Relaxed point defects in Ti4HfN4 (I4/m)

Each is one defect in a periodic cell, named by the atoms that it adds and removes. Nearby atoms may have rearranged, and its site needn't be the most stable one. Unless it was free, the lattice is the bulk crystal's, which may come from another functional.

Cu in place of one Hf atom (CuHf7N32Ti32), relaxed in r2SCAN:
72
Lattice="-6.8338 6.8338 0 -6.8338 -6.8338 0 6.8338 0 8.4413" pbc="T T T"
N -7.539 -4.749 0
Ti -5.594 -4.202 0
Ti -8.1 -2.639 0
N -6.133 -2.094 0
Ti -4.195 -1.266 0
Ti -11.036 -1.24 0
N -8.928 -0.7 0
N -2.085 -0.705 0
Hf -6.834 0 0
Cu 0 0 0
N -11.583 0.705 0
N -4.739 0.7 0
Ti -2.632 1.24 0
Ti -9.473 1.266 0
N -7.534 2.094 0
Ti -5.568 2.639 0
Ti -8.074 4.202 0
N -6.128 4.749 0
Ti -4.701 -6.109 2.072
N -5.507 -4.138 2.098
Hf -3.417 -3.417 2.123
N -8.167 -2.726 2.111
N -1.327 -2.696 2.098
Ti -6.104 -2.165 2.102
N -4.108 -1.333 2.111
Ti -8.999 -0.73 2.102
Ti -2.133 -0.725 2.072
Ti -4.669 0.73 2.102
N -9.559 1.333 2.111
N -2.696 1.327 2.098
Ti -0.725 2.133 2.072
Ti -7.564 2.165 2.102
N -5.501 2.726 2.111
Hf -3.417 3.417 2.123
Ti -6.109 4.701 2.072
N -4.138 5.507 2.098
Ti -2.682 -5.574 4.217
Ti -5.574 -4.152 4.224
Ti -1.26 -2.682 4.224
N -6.133 -2.085 4.215
N 0.701 -2.085 4.226
Ti -4.152 -1.26 4.217
N -8.919 -0.701 4.215
N -2.085 -0.701 4.226
Hf -6.834 0 4.23
Hf 0 0 4.211
N -4.749 0.701 4.215
N 2.085 0.701 4.226
Ti -2.682 1.26 4.224
N -7.535 2.085 4.215
N -0.701 2.085 4.226
Ti -5.574 2.682 4.217
Ti -1.26 4.152 4.217
Ti -4.152 5.574 4.224
N -2.696 -5.507 6.344
Hf -3.417 -3.417 6.319
N -1.333 -2.726 6.331
Ti 0.73 -2.165 6.339
N -4.138 -1.327 6.344
N 2.726 -1.333 6.331
Ti -2.165 -0.73 6.339
Ti 2.165 0.73 6.339
N -2.726 1.333 6.331
Ti -0.73 2.165 6.339
N -5.507 2.696 6.344
N 1.333 2.726 6.331
Hf -3.417 3.417 6.319
N -1.327 4.138 6.344
Ti -0.725 -4.701 6.37
Ti -6.109 -2.133 6.37
Ti -4.701 0.725 6.37
Ti -2.133 6.109 6.37

Cu in place of one Ti atom (CuHf8N32Ti31), relaxed in r2SCAN:
72
Lattice="-6.8338 6.8338 0 -6.8338 -6.8338 0 6.8338 0 8.4413" pbc="T T T"
Hf -6.816 -6.777 0
N -7.614 -4.766 0
Cu -4.834 -3.858 0
Ti -8.071 -2.715 0
N -6.17 -2.018 0
Ti -10.972 -1.32 0
Ti -4.175 -1.252 0
N -8.926 -0.713 0
N -2.093 -0.69 0
Hf -6.859 0.031 0
N -11.567 0.631 0
N -4.78 0.702 0
Ti -9.54 1.247 0
Ti -2.73 1.253 0
N -7.56 2.106 0
Ti -5.583 2.686 0
Ti -8.101 4.162 0
N -6.145 4.768 0
Ti -4.691 -6.1 2.099
N -5.513 -4.136 2.143
N -8.165 -2.727 2.102
N -1.347 -2.713 2.115
Ti -6.101 -2.208 2.089
N -4.129 -1.334 2.109
Ti -8.996 -0.74 2.105
Ti -2.161 -0.732 2.102
Ti -4.69 0.734 2.114
N -9.565 1.33 2.109
N -2.723 1.326 2.106
Ti -0.73 2.149 2.059
Ti -7.59 2.156 2.11
N -5.517 2.717 2.103
Hf -3.422 3.411 2.133
Ti -6.11 4.683 2.109
N -4.126 5.497 2.11
Hf -3.431 -3.42 2.193
Ti -2.694 -5.578 4.226
Ti -1.258 -2.692 4.235
N -6.142 -2.087 4.212
N 0.692 -2.087 4.229
Ti -4.155 -1.261 4.224
N -8.924 -0.704 4.217
N -2.091 -0.704 4.224
Hf -6.846 -0.004 4.22
Hf -0.012 -0.004 4.221
N -4.765 0.697 4.222
N 2.069 0.697 4.22
Ti -2.694 1.256 4.215
N -7.537 2.077 4.233
N -0.703 2.077 4.209
Ti -5.585 2.672 4.188
Ti -1.258 4.142 4.206
Ti -4.155 5.572 4.217
Ti -5.585 -4.162 4.253
Hf -3.431 3.414 6.249
N -2.723 -5.508 6.335
Hf -3.422 -3.423 6.309
N -1.332 -2.727 6.339
Ti -6.11 -2.151 6.332
N -4.126 -1.336 6.331
N 2.705 -1.334 6.333
Ti -2.163 -0.74 6.336
Ti -4.691 0.734 6.342
Ti 2.144 0.734 6.327
N -2.731 1.33 6.332
Ti -0.757 2.156 6.331
N -5.513 2.698 6.298
N 1.317 2.717 6.338
N -1.347 4.121 6.327
Ti -2.161 6.102 6.34
Ti -0.73 -4.685 6.383
Ti 0.733 -2.208 6.353

Cu in place of one N atom (CuHf8N31Ti32), relaxed in r2SCAN:
72
Lattice="-6.8338 6.8338 0 -6.8338 -6.8338 0 6.8338 0 8.4413" pbc="T T T"
N -7.551 -4.769 0.001
Ti -5.547 -4.42 0.001
Ti -8.243 -2.713 0.001
Cu -5.931 -2.183 0.001
Ti -10.971 -1.297 0.001
Ti -3.959 -1.098 0.001
N -8.905 -0.716 0.001
N -2.032 -0.636 0.001
Hf -6.861 0.105 0.001
N -11.557 0.603 0.001
N -4.743 0.753 0.001
Ti -9.513 1.249 0.001
Ti -2.666 1.351 0.001
N -7.533 2.117 0.001
Ti -5.561 2.705 0.001
Ti -8.072 4.151 0.001
N -6.111 4.744 0.001
Hf -6.835 6.795 0.001
Hf -3.461 -3.394 1.942
Ti -4.675 -6.122 2.124
N -5.507 -4.135 2.132
N -8.168 -2.712 2.138
N -1.354 -2.714 2.1
N -4.104 -1.304 2.122
Ti -8.964 -0.749 2.107
Ti -2.151 -0.713 2.121
Ti -4.685 0.755 2.122
N -9.56 1.347 2.112
N -2.713 1.341 2.13
Ti -7.587 2.158 2.116
Ti -0.731 2.168 2.106
N -5.506 2.721 2.118
Hf -3.417 3.417 2.143
Ti -6.101 4.671 2.105
N -4.106 5.492 2.124
Ti -6.1 -2.14 2.277
Ti -2.684 -5.559 4.202
Ti -5.575 -4.166 4.231
Ti -1.287 -2.683 4.188
N 0.699 -2.094 4.171
Ti -4.138 -1.25 4.215
N -8.922 -0.694 4.229
N -2.088 -0.694 4.215
Hf -6.84 0.007 4.237
Hf -0.006 0.007 4.207
N -4.744 0.708 4.232
N 2.09 0.708 4.211
Ti -2.684 1.275 4.242
N -7.544 2.089 4.212
N -0.71 2.089 4.232
Ti -5.575 2.668 4.213
Ti -4.138 5.584 4.229
N -6.135 -2.094 4.272
Ti -1.287 4.151 4.256
Ti 0.734 -2.14 6.166
N -2.713 -5.493 6.314
Ti -0.731 -4.665 6.338
Hf -3.417 -3.416 6.301
N -1.334 -2.712 6.306
Ti -6.101 -2.163 6.339
N -4.106 -1.342 6.32
N 2.73 -1.304 6.322
Ti -2.13 -0.749 6.336
Ti -4.675 0.712 6.32
Ti 2.149 0.756 6.321
N -2.726 1.347 6.332
Ti -0.753 2.157 6.328
N -5.507 2.699 6.312
N 1.328 2.721 6.326
N -1.354 4.12 6.343
Ti -2.151 6.121 6.322
Hf -3.461 3.44 6.502
